Relaxed point defects in In2O3 (Ia-3)

Each is one defect in a periodic cell, named by the atoms that it adds and removes. Nearby atoms may have rearranged, and its site needn't be the most stable one. Unless it was free, the lattice is the bulk crystal's, which may come from another functional.

W in place of one In atom (In31O48W, charge +1, atomic moments summing to 1.7 μB), loosely relaxed in r2SCAN:
80
Lattice="0 0 -10.1577 0 10.1577 0 10.1577 0 0" pbc="T T T"
In 7.594 2.214 -10.122
In 2.544 2.891 -10.132
O 8.795 8.907 -9.31
O 3.673 1.351 -9.202
O 6.509 3.759 -9.178
O 1.405 6.507 -9.182
O 9.293 1.326 -8.874
O 0.958 3.684 -8.812
O 8.801 6.088 -8.754
O 6.04 6.537 -8.832
O 4.024 8.75 -8.814
O 1.218 9.406 -8.85
O 6.445 0.981 -8.735
O 3.732 4.127 -8.727
In 5.078 2.567 -7.95
In 10.133 7.589 -7.945
In 2.901 0.041 -7.609
In 2.201 5.094 -7.603
In 7.27 5.103 -7.611
In 7.941 10.156 -7.599
In 0.024 2.548 -7.27
In 5.049 7.617 -7.281
O 1.351 0.956 -6.491
O 8.825 4.113 -6.528
O 3.731 6.057 -6.497
O 9.182 8.738 -6.463
O 6.403 9.182 -6.518
O 4.121 1.44 -6.417
O 6.054 3.663 -6.422
O 0.97 6.515 -6.414
O 8.75 1.348 -6.092
O 6.488 6.424 -6.059
O 3.625 8.832 -6.052
O 1.434 3.737 -6.041
In 5.077 0 -5.082
In 10.156 -0.001 -5.081
In 2.557 2.21 -5.073
In 7.616 2.882 -5.101
In 5.077 5.078 -5.082
In 10.156 5.079 -5.081
In 2.539 7.275 -5.061
In 7.597 7.947 -5.09
O 6.53 1.326 -4.112
O 3.667 3.733 -4.104
O 8.721 6.42 -4.121
O 1.406 8.809 -4.07
O 0.974 1.418 -3.699
O 9.185 3.642 -3.749
O 6.424 4.1 -3.666
O 4.102 6.494 -3.741
O 6.033 8.717 -3.746
O 8.804 9.201 -3.671
O 3.753 0.975 -3.645
O 1.33 6.044 -3.634
In 5.107 2.541 -2.882
In 10.131 7.609 -2.892
In 2.214 0.001 -2.563
In 2.885 5.054 -2.551
In 7.954 5.063 -2.56
In 7.254 10.116 -2.555
In 0.022 2.567 -2.218
In 5.078 7.59 -2.213
O 1.354 4.07 -1.409
O 6.424 6.03 -1.436
O 9.198 6.473 -1.351
O 3.711 9.176 -1.429
O 8.938 0.75 -1.312
O 6.132 1.407 -1.349
O 4.116 3.62 -1.33
O 0.863 8.83 -1.288
O 8.751 3.649 -0.98
O 3.646 6.398 -0.984
O 6.482 8.807 -0.962
O 1.36 1.25 -0.852
In 5.077 -0.001 -0.003
W 10.156 0 -0.002
In 5.078 5.079 -0.003
In 10.156 5.079 -0.002
In 7.612 7.266 -0.031
In 2.561 7.943 -0.041

W in place of one In atom (In31O48W, charge +2, atomic moments summing to 0.9 μB), loosely relaxed in r2SCAN:
80
Lattice="0 0 -10.1577 0 10.1577 0 10.1577 0 0" pbc="T T T"
In 2.553 2.898 -10.126
O 8.832 8.922 -9.372
O 3.685 1.352 -9.208
O 6.513 3.752 -9.19
O 1.411 6.485 -9.189
O 9.377 1.327 -8.936
O 6.49 0.975 -8.755
O 0.957 3.683 -8.81
O 8.803 6.108 -8.764
O 6.043 6.533 -8.841
O 4.042 8.752 -8.813
O 1.232 9.368 -8.836
O 3.737 4.124 -8.728
In 5.089 2.563 -7.956
In 0 7.583 -7.947
In 2.898 0.037 -7.613
In 2.209 5.087 -7.601
In 7.273 5.104 -7.622
In 7.936 10.147 -7.595
In 0.038 2.552 -7.266
In 5.049 7.609 -7.283
O 1.353 0.957 -6.481
O 8.83 4.112 -6.543
O 3.732 6.055 -6.499
O 9.178 8.741 -6.492
O 6.399 9.177 -6.523
O 4.126 1.435 -6.429
O 6.057 3.664 -6.433
O 0.975 6.511 -6.411
O 8.753 1.35 -6.125
O 6.489 6.42 -6.067
O 3.621 8.829 -6.052
O 1.437 3.736 -6.039
In 2.565 2.207 -5.076
In 7.611 2.88 -5.116
In 5.078 5.075 -5.088
In 10.155 5.077 -5.088
In 2.543 7.271 -5.059
In 7.59 7.944 -5.097
In 5.077 10.154 -5.087
In 10.156 10.154 -5.088
O 6.535 1.322 -4.122
O 3.666 3.731 -4.108
O 8.718 6.418 -4.134
O 1.401 8.8 -4.054
O 9.179 3.641 -3.765
O 3.754 0.974 -3.651
O 0.976 1.408 -3.679
O 6.423 4.096 -3.675
O 4.099 6.488 -3.743
O 6.032 8.717 -3.745
O 8.803 9.197 -3.692
O 1.325 6.041 -3.631
In 5.105 2.542 -2.892
In 10.118 7.603 -2.908
In 2.882 5.048 -2.553
In 7.947 5.067 -2.575
In 7.26 10.117 -2.559
In 2.217 10.155 -2.581
In 10.152 2.569 -2.229
In 5.068 7.589 -2.218
O 6.11 1.4 -1.363
O 1.352 4.041 -1.411
O 6.42 6.031 -1.446
O 9.2 6.473 -1.363
O 3.672 9.177 -1.422
O 8.925 0.789 -1.335
O 4.113 3.62 -1.334
O 0.793 8.831 -1.241
O 8.744 3.671 -0.986
O 3.642 6.399 -0.986
O 6.474 8.801 -0.966
O 1.329 1.231 -0.793
W 0.004 0.003 -0.004
In 7.584 2.217 -0.009
In 0 5.077 -0.009
In 5.078 5.077 -0.009
In 7.606 7.258 -0.046
In 2.57 7.935 -0.013
In 5.079 10.154 -0.009

Ti in place of one In atom (In31O48Ti, charge +1), loosely relaxed in r2SCAN:
80
Lattice="0 0 -10.1577 0 10.1577 0 10.1577 0 0" pbc="T T T"
In 0.013 0.018 -10.156
In 2.561 7.968 -10.156
In 2.522 2.874 -10.143
In 5.076 10.152 -10.143
O 6.494 3.73 -9.18
O 1.426 6.466 -9.177
O 8.782 8.82 -9.186
O 3.511 1.225 -9.038
O 9.186 1.423 -8.82
O 0.965 3.674 -8.817
O 6.035 6.51 -8.835
O 4.056 8.804 -8.758
O 6.399 0.973 -8.732
O 3.735 4.067 -8.73
O 8.813 6.054 -8.732
O 1.443 9.292 -8.633
In 5.079 2.534 -7.938
In 0.003 7.617 -7.948
In 7.962 0 -7.62
In 2.199 5.078 -7.621
In 7.273 5.078 -7.621
Ti 2.866 10.157 -7.62
In 0.002 2.539 -7.292
In 5.078 7.622 -7.305
O 1.443 0.866 -6.607
O 4.057 1.352 -6.484
O 8.813 4.103 -6.509
O 3.736 6.089 -6.512
O 6.398 9.183 -6.51
O 6.034 3.646 -6.406
O 0.965 6.481 -6.424
O 9.186 8.734 -6.422
O 3.511 8.932 -6.204
O 8.783 1.336 -6.055
O 1.426 3.69 -6.063
O 6.495 6.427 -6.061
In 5.077 0.005 -5.098
In 2.561 2.187 -5.085
In 7.63 2.88 -5.081
In 5.085 5.096 -5.071
In 10.155 5.065 -5.079
In 2.522 7.283 -5.099
In 7.615 7.954 -5.074
In 0.013 10.138 -5.085
O 6.506 1.34 -4.124
O 3.66 3.741 -4.117
O 8.734 6.417 -4.113
O 1.44 8.812 -4.102
O 0.983 1.415 -3.774
O 4.094 6.53 -3.754
O 6.027 8.738 -3.751
O 3.748 0.958 -3.678
O 9.193 3.648 -3.741
O 6.423 4.11 -3.655
O 1.337 6.045 -3.663
O 8.818 9.182 -3.653
In 5.085 2.542 -2.887
In 0.004 7.614 -2.875
In 2.208 0 -2.542
In 7.272 -0.001 -2.542
In 2.874 5.078 -2.542
In 7.965 5.078 -2.542
In 0.004 2.541 -2.209
In 5.086 7.614 -2.196
O 8.818 0.974 -1.43
O 1.337 4.111 -1.421
O 6.423 6.046 -1.429
O 3.747 9.198 -1.407
O 6.028 1.418 -1.332
O 4.094 3.627 -1.33
O 9.193 6.509 -1.342
O 0.983 8.741 -1.31
O 1.44 1.344 -0.981
O 8.734 3.74 -0.972
O 3.66 6.415 -0.968
O 6.506 8.816 -0.959
In 7.615 2.203 -0.009
In 5.085 5.061 -0.013
In 10.156 5.09 -0.004
In 7.63 7.276 -0.003

Ru in place of one In atom (In31O48Ru, charge -1, atomic moments summing to 1.7 μB), relaxed in r2SCAN:
80
Lattice="0 0 -10.1577 0 10.1577 0 10.1577 0 0" pbc="T T T"
In 2.518 2.864 -10.153
In 7.632 2.182 -10.136
O 3.654 1.341 -9.202
O 6.509 3.742 -9.187
O 1.429 6.428 -9.191
O 8.803 8.868 -9.248
O 9.226 1.36 -8.849
O 0.957 3.659 -8.819
O 6.053 6.521 -8.828
O 4.081 8.736 -8.82
O 1.302 9.244 -8.822
O 6.415 0.97 -8.725
O 3.731 4.107 -8.735
O 8.818 6.078 -8.738
In 5.076 2.545 -7.96
In 0.019 7.638 -7.981
In 2.864 0.006 -7.639
In 2.196 5.081 -7.617
In 7.278 5.089 -7.623
In 7.973 10.145 -7.637
In 0.002 2.521 -7.295
In 5.069 7.622 -7.283
O 1.339 0.958 -6.503
O 8.822 4.106 -6.521
O 3.738 6.05 -6.507
O 6.418 9.186 -6.513
O 4.104 1.426 -6.425
O 6.049 3.655 -6.42
O 0.971 6.512 -6.422
O 9.189 8.726 -6.433
O 8.734 1.34 -6.068
O 1.424 3.734 -6.053
O 6.502 6.419 -6.053
O 3.638 8.824 -6.057
In 5.077 0 -5.081
In 10.157 0 -5.082
In 2.54 2.197 -5.078
In 7.619 2.878 -5.089
In 5.077 5.078 -5.081
In 10.156 5.079 -5.082
In 2.537 7.279 -5.074
In 7.615 7.96 -5.084
O 6.517 1.333 -4.106
O 3.653 3.738 -4.109
O 8.732 6.423 -4.11
O 1.421 8.818 -4.094
O 0.966 1.431 -3.73
O 9.185 3.646 -3.741
O 6.417 4.106 -3.656
O 4.106 6.502 -3.742
O 6.051 8.731 -3.737
O 8.816 9.199 -3.66
O 3.737 0.971 -3.65
O 1.334 6.051 -3.642
In 5.086 2.535 -2.88
In 10.153 7.636 -2.868
In 2.182 0.012 -2.525
In 2.877 5.068 -2.54
In 7.959 5.076 -2.546
In 7.291 10.151 -2.523
In 10.137 2.519 -2.182
In 5.079 7.612 -2.202
O 1.338 4.079 -1.425
O 6.424 6.049 -1.428
O 3.74 9.186 -1.437
O 8.853 0.913 -1.341
O 6.074 1.421 -1.342
O 4.102 3.636 -1.335
O 9.198 6.498 -1.344
O 0.929 8.797 -1.314
O 8.726 3.729 -0.972
O 3.646 6.415 -0.976
O 6.501 8.816 -0.961
O 1.352 1.289 -0.915
In 5.077 0 -0.003
Ru 10.156 0 -0.003
In 5.078 5.078 -0.002
In 10.156 5.078 -0.003
In 7.637 7.293 -0.01
In 2.523 7.975 -0.027

Ru in place of one In atom (In31O48Ru, charge +1, atomic moments summing to 1.9 μB), loosely relaxed in r2SCAN:
80
Lattice="0 0 -10.1577 0 10.1577 0 10.1577 0 0" pbc="T T T"
In 7.619 2.191 -10.144
In 2.528 2.879 -10.136
O 8.831 8.885 -9.295
O 3.67 1.348 -9.206
O 6.515 3.742 -9.186
O 1.424 6.45 -9.191
O 9.293 1.324 -8.888
O 0.953 3.671 -8.81
O 6.049 6.526 -8.829
O 4.061 8.743 -8.814
O 1.27 9.293 -8.836
O 6.449 0.969 -8.735
O 3.733 4.114 -8.73
O 8.81 6.095 -8.745
In 5.085 2.552 -7.959
In 0.014 7.619 -7.969
In 2.877 0.023 -7.63
In 2.2 5.085 -7.608
In 7.275 5.097 -7.62
In 7.966 10.14 -7.622
In 0.022 2.53 -7.28
In 5.058 7.617 -7.279
O 1.348 0.954 -6.489
O 8.825 4.108 -6.529
O 3.733 6.052 -6.498
O 9.187 8.731 -6.452
O 6.414 9.183 -6.518
O 4.113 1.429 -6.427
O 6.052 3.661 -6.425
O 0.973 6.515 -6.418
O 8.742 1.345 -6.098
O 6.495 6.422 -6.056
O 3.63 8.826 -6.052
O 1.428 3.734 -6.045
In 5.078 -0.001 -5.082
In 10.157 0 -5.081
In 2.551 2.201 -5.075
In 7.618 2.881 -5.1
In 5.078 5.078 -5.082
In 10.155 5.079 -5.081
In 2.539 7.276 -5.062
In 7.604 7.956 -5.088
O 6.525 1.331 -4.111
O 3.66 3.735 -4.108
O 8.726 6.424 -4.118
O 1.413 8.811 -4.064
O 0.968 1.426 -3.71
O 9.182 3.642 -3.745
O 6.422 4.105 -3.664
O 4.103 6.495 -3.738
O 6.041 8.727 -3.736
O 8.807 9.203 -3.674
O 3.742 0.975 -3.645
O 1.329 6.05 -3.633
In 5.097 2.541 -2.884
In 10.131 7.628 -2.883
In 7.955 5.072 -2.555
In 2.19 0.017 -2.542
In 2.88 5.059 -2.543
In 7.278 10.133 -2.533
In 10.14 2.538 -2.193
In 5.071 7.605 -2.205
O 1.345 4.062 -1.417
O 6.423 6.043 -1.432
O 9.203 6.487 -1.352
O 3.706 9.188 -1.428
O 8.884 0.864 -1.329
O 6.095 1.414 -1.349
O 4.107 3.63 -1.333
O 0.864 8.834 -1.274
O 8.73 3.708 -0.972
O 3.641 6.415 -0.977
O 6.485 8.808 -0.957
O 1.325 1.273 -0.868
In 5.077 -0.001 -0.002
Ru 10.156 0 -0.004
In 5.078 5.078 -0.002
In 10.156 5.078 -0.002
In 7.627 7.278 -0.026
In 2.537 7.966 -0.017

Ru in place of one In atom (In31O48Ru, charge +3, atomic moments summing to 1.9 μB), loosely relaxed in r2SCAN:
80
Lattice="0 0 -10.1577 0 10.1577 0 10.1577 0 0" pbc="T T T"
O 6.498 3.732 -9.173
O 1.421 6.498 -9.161
O 8.811 8.814 -9.179
O 3.423 1.159 -8.981
O 6.025 6.512 -8.855
O 9.183 1.415 -8.829
O 0.957 3.701 -8.824
O 6.374 0.974 -8.73
O 3.73 4.014 -8.727
O 8.798 6.043 -8.737
O 4.054 8.854 -8.725
O 1.478 9.291 -8.599
In 5.119 2.553 -7.921
In 10.109 7.566 -7.919
Ru 2.853 0 -7.621
In 7.965 -0.001 -7.62
In 2.203 5.078 -7.621
In 7.267 5.078 -7.62
In 10.11 2.59 -7.321
In 5.118 7.603 -7.321
O 1.478 0.865 -6.641
O 4.053 1.302 -6.518
O 8.798 4.113 -6.505
O 3.73 6.142 -6.515
O 6.374 9.183 -6.511
O 6.024 3.643 -6.386
O 0.957 6.455 -6.418
O 9.182 8.741 -6.412
O 3.424 8.996 -6.261
O 8.811 1.341 -6.062
O 1.422 3.659 -6.08
O 6.498 6.425 -6.068
In 5.135 0.034 -5.073
In 7.64 2.889 -5.071
In 5.097 5.112 -5.058
In 10.145 5.052 -5.069
In 2.483 7.23 -5.072
In 7.617 7.938 -5.062
In 2.565 2.216 -5.05
In 10.131 10.133 -5.04
O 6.531 1.35 -4.115
O 3.67 3.754 -4.117
O 8.737 6.412 -4.111
O 1.461 8.814 -4.121
O 0.995 1.401 -3.775
O 4.085 6.542 -3.759
O 6.029 8.739 -3.756
O 3.764 0.962 -3.7
O 9.197 3.641 -3.744
O 6.425 4.116 -3.653
O 1.327 6.032 -3.651
O 8.82 9.167 -3.635
In 5.103 2.558 -2.881
In 0.002 7.605 -2.869
In 2.234 -0.001 -2.542
In 7.282 -0.001 -2.541
In 2.876 5.078 -2.542
In 7.969 5.078 -2.542
In 0.002 2.551 -2.216
In 5.103 7.599 -2.202
O 8.821 0.99 -1.448
O 1.327 4.124 -1.433
O 6.426 6.04 -1.431
O 3.763 9.194 -1.385
O 6.029 1.417 -1.328
O 4.085 3.615 -1.326
O 9.197 6.516 -1.34
O 0.994 8.754 -1.308
O 1.461 1.342 -0.962
O 8.738 3.745 -0.974
O 3.67 6.402 -0.968
O 6.531 8.806 -0.967
In 10.132 0.022 -0.043
In 7.617 2.219 -0.022
In 2.483 2.927 -0.013
In 5.097 5.045 -0.026
In 10.146 5.105 -0.015
In 7.639 7.267 -0.013
In 2.566 7.94 -0.033
In 5.135 10.123 -0.01

Ru in place of one In atom (In31O48Ru, charge -3), relaxed in r2SCAN:
80
Lattice="0 0 -10.1577 0 10.1577 0 10.1577 0 0" pbc="T T T"
In 7.645 2.182 -10.15
O 3.65 1.334 -9.204
O 6.508 3.74 -9.196
O 1.443 6.401 -9.2
O 8.781 8.837 -9.196
O 9.189 1.381 -8.845
O 0.965 3.648 -8.834
O 6.06 6.516 -8.832
O 4.108 8.731 -8.833
O 1.327 9.188 -8.786
O 6.402 0.969 -8.727
O 3.737 4.1 -8.744
O 8.828 6.056 -8.738
In 5.077 2.538 -7.969
In 0.022 7.644 -7.987
In 7.98 10.142 -7.651
In 2.849 10.151 -7.658
In 2.201 5.076 -7.632
In 7.286 5.082 -7.633
In 10.153 2.51 -7.322
In 5.081 7.624 -7.292
O 1.336 0.964 -6.521
O 8.825 4.101 -6.524
O 3.745 6.05 -6.519
O 6.423 9.188 -6.514
O 4.101 1.424 -6.433
O 6.052 3.65 -6.424
O 0.974 6.507 -6.429
O 9.193 8.719 -6.409
O 8.732 1.335 -6.062
O 1.425 3.736 -6.069
O 6.513 6.416 -6.058
O 3.647 8.824 -6.067
In 0.004 0.001 -5.089
In 5.082 0.002 -5.088
In 2.539 2.2 -5.092
In 7.626 2.876 -5.089
In 0.002 5.081 -5.089
In 5.082 5.081 -5.088
In 2.538 7.285 -5.087
In 7.625 7.961 -5.083
O 6.517 1.337 -4.109
O 3.651 3.745 -4.119
O 8.738 6.425 -4.108
O 1.432 8.826 -4.113
O 0.971 1.441 -3.768
O 4.112 6.511 -3.752
O 3.741 0.973 -3.661
O 9.19 3.654 -3.747
O 6.417 4.111 -3.658
O 1.338 6.059 -3.653
O 6.063 8.738 -3.743
O 8.828 9.197 -3.656
In 5.083 2.537 -2.884
In 0.01 7.65 -2.855
In 2.183 0.019 -2.524
In 7.316 0.01 -2.517
In 2.877 5.08 -2.545
In 7.962 5.085 -2.546
In 10.143 2.516 -2.191
In 5.087 7.623 -2.208
O 8.839 0.973 -1.387
O 1.336 4.106 -1.439
O 6.426 6.061 -1.432
O 3.762 9.191 -1.449
O 6.056 1.431 -1.342
O 4.102 3.645 -1.345
O 9.198 6.512 -1.342
O 0.974 8.779 -1.333
O 1.383 1.325 -0.981
O 8.721 3.761 -0.977
O 3.655 6.422 -0.98
O 6.514 8.827 -0.972
Ru 0.007 -0.001 -0.009
In 5.082 0.002 -0.01
In 2.512 2.848 -0.017
In 0.004 5.081 -0.01
In 5.082 5.08 -0.01
In 7.651 7.313 -0.003
In 2.518 7.979 -0.026

Ru in place of one In atom (In31O48Ru, atomic moments summing to 1 μB), loosely relaxed in r2SCAN:
80
Lattice="0 0 -10.1577 0 10.1577 0 10.1577 0 0" pbc="T T T"
In 2.513 2.866 -10.155
In 7.633 2.181 -10.14
O 3.657 1.346 -9.2
O 6.507 3.74 -9.19
O 1.425 6.433 -9.193
O 8.795 8.861 -9.248
O 9.241 1.358 -8.856
O 0.955 3.667 -8.818
O 6.047 6.52 -8.826
O 4.078 8.74 -8.819
O 1.293 9.245 -8.811
O 6.42 0.971 -8.73
O 3.727 4.109 -8.737
O 8.812 6.077 -8.738
In 5.078 2.546 -7.963
In 0.01 7.639 -7.98
In 2.859 0.01 -7.642
In 2.192 5.086 -7.619
In 7.275 5.09 -7.625
In 7.974 10.143 -7.639
In 0.001 2.523 -7.299
In 5.065 7.625 -7.282
O 1.339 0.962 -6.502
O 8.818 4.11 -6.52
O 3.733 6.053 -6.506
O 6.415 9.189 -6.513
O 4.102 1.428 -6.428
O 6.045 3.659 -6.422
O 0.967 6.514 -6.423
O 9.186 8.729 -6.428
O 8.732 1.344 -6.076
O 1.42 3.734 -6.055
O 6.498 6.422 -6.053
O 3.635 8.827 -6.055
In 5.075 0.003 -5.082
In 10.153 0.003 -5.082
In 2.539 2.199 -5.079
In 7.616 2.882 -5.092
In 5.074 5.082 -5.082
In 10.153 5.082 -5.082
In 2.533 7.282 -5.072
In 7.609 7.965 -5.084
O 6.514 1.338 -4.108
O 3.651 3.742 -4.11
O 8.729 6.43 -4.109
O 1.417 8.82 -4.088
O 3.734 0.976 -3.65
O 0.963 1.434 -3.736
O 9.182 3.65 -3.742
O 6.415 4.111 -3.658
O 4.104 6.506 -3.741
O 6.047 8.737 -3.735
O 8.811 9.202 -3.661
O 1.331 6.054 -3.643
In 5.083 2.54 -2.881
In 10.148 7.64 -2.865
In 2.175 0.021 -2.524
In 2.875 5.074 -2.539
In 7.957 5.078 -2.545
In 7.29 10.155 -2.521
In 10.139 2.526 -2.184
In 5.071 7.619 -2.2
O 8.855 0.919 -1.352
O 1.337 4.087 -1.425
O 6.422 6.056 -1.427
O 3.729 9.194 -1.433
O 6.071 1.425 -1.344
O 4.102 3.644 -1.337
O 9.193 6.497 -1.346
O 0.908 8.805 -1.308
O 8.724 3.731 -0.971
O 3.642 6.424 -0.973
O 6.493 8.819 -0.963
O 1.354 1.303 -0.916
In 5.074 0.004 -0.003
Ru 10.153 0.004 -0.003
In 5.075 5.082 -0.003
In 10.153 5.082 -0.003
In 7.635 7.298 -0.009
In 2.516 7.984 -0.023

Ru in place of one In atom (In31O48Ru, charge +2, atomic moments summing to 2.9 μB), loosely relaxed in r2SCAN:
80
Lattice="0 0 -10.1577 0 10.1577 0 10.1577 0 0" pbc="T T T"
In 7.605 2.202 -10.15
In 2.546 2.899 -10.121
O 8.849 8.906 -9.346
O 3.678 1.354 -9.207
O 6.518 3.747 -9.186
O 1.415 6.476 -9.187
O 9.344 1.307 -8.91
O 1.25 9.344 -8.852
O 0.952 3.68 -8.805
O 8.806 6.111 -8.756
O 6.044 6.531 -8.833
O 4.045 8.753 -8.809
O 6.476 0.973 -8.744
O 3.736 4.124 -8.722
In 5.09 2.563 -7.953
In 0.009 7.605 -7.958
In 2.898 0.039 -7.613
In 2.206 5.091 -7.597
In 7.274 5.105 -7.618
In 7.955 10.147 -7.609
In 0.038 2.547 -7.261
In 5.051 7.615 -7.278
O 1.353 0.953 -6.48
O 8.829 4.112 -6.534
O 3.732 6.057 -6.493
O 9.184 8.741 -6.479
O 6.409 9.183 -6.522
O 4.123 1.438 -6.423
O 6.056 3.666 -6.427
O 0.973 6.519 -6.413
O 8.753 1.35 -6.115
O 6.49 6.424 -6.06
O 1.437 3.737 -6.036
O 3.625 8.83 -6.048
In 5.077 0 -5.081
In 10.156 0 -5.081
In 2.562 2.207 -5.069
In 7.615 2.882 -5.108
In 5.077 5.078 -5.082
In 10.156 5.079 -5.082
In 2.541 7.275 -5.055
In 7.593 7.95 -5.094
O 6.53 1.327 -4.115
O 3.665 3.733 -4.102
O 8.718 6.42 -4.128
O 1.402 8.806 -4.048
O 0.972 1.416 -3.684
O 9.182 3.638 -3.75
O 6.423 4.1 -3.669
O 4.099 6.49 -3.736
O 6.032 8.719 -3.74
O 8.802 9.204 -3.682
O 3.746 0.974 -3.64
O 1.326 6.045 -3.629
In 5.104 2.542 -2.885
In 10.117 7.61 -2.902
In 2.2 0.01 -2.554
In 7.95 5.066 -2.566
In 7.258 10.118 -2.55
In 2.881 5.052 -2.545
In 10.146 2.552 -2.204
In 5.065 7.594 -2.209
O 6.11 1.404 -1.353
O 1.349 4.046 -1.406
O 6.42 6.033 -1.441
O 9.203 6.478 -1.357
O 3.68 9.185 -1.418
O 8.906 0.814 -1.311
O 4.111 3.626 -1.33
O 0.811 8.85 -1.253
O 8.74 3.681 -0.975
O 3.637 6.41 -0.977
O 6.477 8.803 -0.956
O 1.307 1.251 -0.817
In 5.077 0 -0.003
Ru 10.156 0 -0.003
In 5.078 5.078 -0.003
In 10.157 5.079 -0.002
In 7.609 7.258 -0.041
In 2.551 7.956 -0.013

Mo in place of one In atom (In31MoO48, charge +3), loosely relaxed in r2SCAN:
80
Lattice="0 0 -10.1577 0 10.1577 0 10.1577 0 0" pbc="T T T"
O 6.503 3.724 -9.17
O 1.42 6.509 -9.158
O 8.806 8.809 -9.177
O 3.432 1.148 -8.962
O 6.037 6.5 -8.858
O 9.182 1.411 -8.83
O 0.963 3.699 -8.824
O 4.029 8.799 -8.752
O 6.363 0.967 -8.725
O 3.733 4.012 -8.726
O 8.802 6.032 -8.742
O 1.462 9.328 -8.589
In 5.123 2.562 -7.911
In 10.092 7.552 -7.915
Mo 2.821 0.001 -7.62
In 7.961 -0.001 -7.621
In 2.21 5.078 -7.621
In 7.271 5.078 -7.621
In 10.094 2.604 -7.325
In 5.122 7.594 -7.333
O 1.463 0.832 -6.651
O 4.031 1.356 -6.491
O 8.802 4.124 -6.5
O 3.734 6.144 -6.516
O 6.362 9.189 -6.515
O 6.036 3.655 -6.382
O 0.962 6.457 -6.418
O 9.181 8.745 -6.411
O 3.429 9.008 -6.282
O 8.806 1.347 -6.064
O 1.422 3.648 -6.083
O 6.503 6.431 -6.071
In 5.135 0.051 -5.076
In 7.644 2.897 -5.066
In 5.103 5.12 -5.057
In 10.154 5.055 -5.065
In 2.491 7.24 -5.072
In 7.612 7.942 -5.061
In 2.57 2.24 -5.024
In 10.117 10.14 -5.026
O 6.534 1.357 -4.113
O 3.681 3.767 -4.106
O 8.739 6.414 -4.113
O 1.454 8.819 -4.122
O 0.997 1.408 -3.78
O 4.089 6.547 -3.761
O 6.025 8.747 -3.76
O 3.764 0.965 -3.694
O 9.205 3.642 -3.742
O 1.332 6.035 -3.651
O 6.43 4.12 -3.65
O 8.813 9.165 -3.63
In 5.11 2.56 -2.875
In 0.005 7.605 -2.873
In 2.231 -0.001 -2.542
In 2.879 5.078 -2.542
In 7.976 5.078 -2.542
In 7.274 10.157 -2.541
In 0.005 2.55 -2.211
In 5.11 7.596 -2.208
O 8.813 0.991 -1.453
O 1.332 4.121 -1.433
O 6.43 6.036 -1.434
O 3.764 9.191 -1.39
O 6.025 1.408 -1.323
O 4.089 3.61 -1.323
O 9.204 6.514 -1.342
O 0.996 8.748 -1.304
O 1.454 1.337 -0.961
O 8.739 3.742 -0.972
O 3.681 6.389 -0.977
O 6.534 8.799 -0.969
In 10.116 0.016 -0.057
In 2.57 7.915 -0.06
In 7.613 2.215 -0.023
In 2.491 2.917 -0.013
In 5.104 5.036 -0.027
In 10.153 5.101 -0.019
In 7.643 7.26 -0.017
In 5.134 10.106 -0.007

Mo in place of one In atom (In31MoO48, charge +1, atomic moments summing to 1.8 μB), loosely relaxed in r2SCAN:
80
Lattice="0 0 -10.1577 0 10.1577 0 10.1577 0 0" pbc="T T T"
In 2.516 2.878 -10.141
O 6.497 3.735 -9.182
O 1.422 6.447 -9.183
O 8.766 8.815 -9.189
O 3.551 1.229 -9.072
O 9.184 1.424 -8.821
O 0.958 3.668 -8.82
O 6.042 6.503 -8.837
O 4.102 8.761 -8.801
O 6.401 0.972 -8.732
O 3.733 4.063 -8.723
O 8.81 6.049 -8.735
O 1.404 9.238 -8.683
In 10.144 7.602 -7.952
In 5.091 2.537 -7.941
In 2.195 5.079 -7.621
In 7.274 5.076 -7.622
Mo 2.87 10.155 -7.618
In 7.964 10.157 -7.62
In 10.144 2.555 -7.287
In 5.092 7.617 -7.306
O 1.404 0.921 -6.561
O 8.809 4.108 -6.507
O 3.734 6.096 -6.517
O 6.397 9.183 -6.508
O 4.1 1.395 -6.441
O 6.039 3.651 -6.405
O 0.96 6.488 -6.419
O 9.181 8.731 -6.42
O 3.547 8.933 -6.174
O 8.767 1.34 -6.051
O 1.423 3.71 -6.057
O 6.498 6.42 -6.061
In 5.101 0.026 -5.079
In 2.551 2.199 -5.07
In 7.627 2.886 -5.074
In 5.082 5.091 -5.071
In 10.151 5.07 -5.076
In 2.516 7.279 -5.098
In 7.615 7.948 -5.074
In 10.156 10.146 -5.073
O 6.524 1.346 -4.105
O 3.654 3.751 -4.107
O 8.727 6.413 -4.112
O 1.439 8.813 -4.109
O 0.976 1.415 -3.759
O 4.093 6.534 -3.765
O 6.037 8.738 -3.754
O 3.752 0.974 -3.66
O 9.19 3.648 -3.742
O 1.335 6.045 -3.659
O 8.821 9.18 -3.651
O 6.413 4.111 -3.647
In 5.087 2.547 -2.872
In 0.001 7.612 -2.878
In 2.214 0 -2.541
In 2.871 5.077 -2.541
In 7.958 5.078 -2.544
In 7.283 10.157 -2.541
In 0.002 2.543 -2.208
In 5.086 7.61 -2.208
O 8.821 0.976 -1.431
O 1.334 4.11 -1.424
O 6.414 6.045 -1.439
O 3.751 9.182 -1.424
O 6.039 1.417 -1.328
O 4.093 3.624 -1.318
O 9.191 6.508 -1.342
O 0.974 8.739 -1.327
O 1.439 1.344 -0.974
O 8.728 3.744 -0.976
O 3.654 6.406 -0.978
O 6.524 8.811 -0.976
In 0 0.009 -0.011
In 7.618 2.21 -0.009
In 5.082 5.065 -0.013
In 10.152 5.086 -0.008
In 7.627 7.269 -0.012
In 2.551 7.959 -0.013
In 5.099 10.132 -0.002
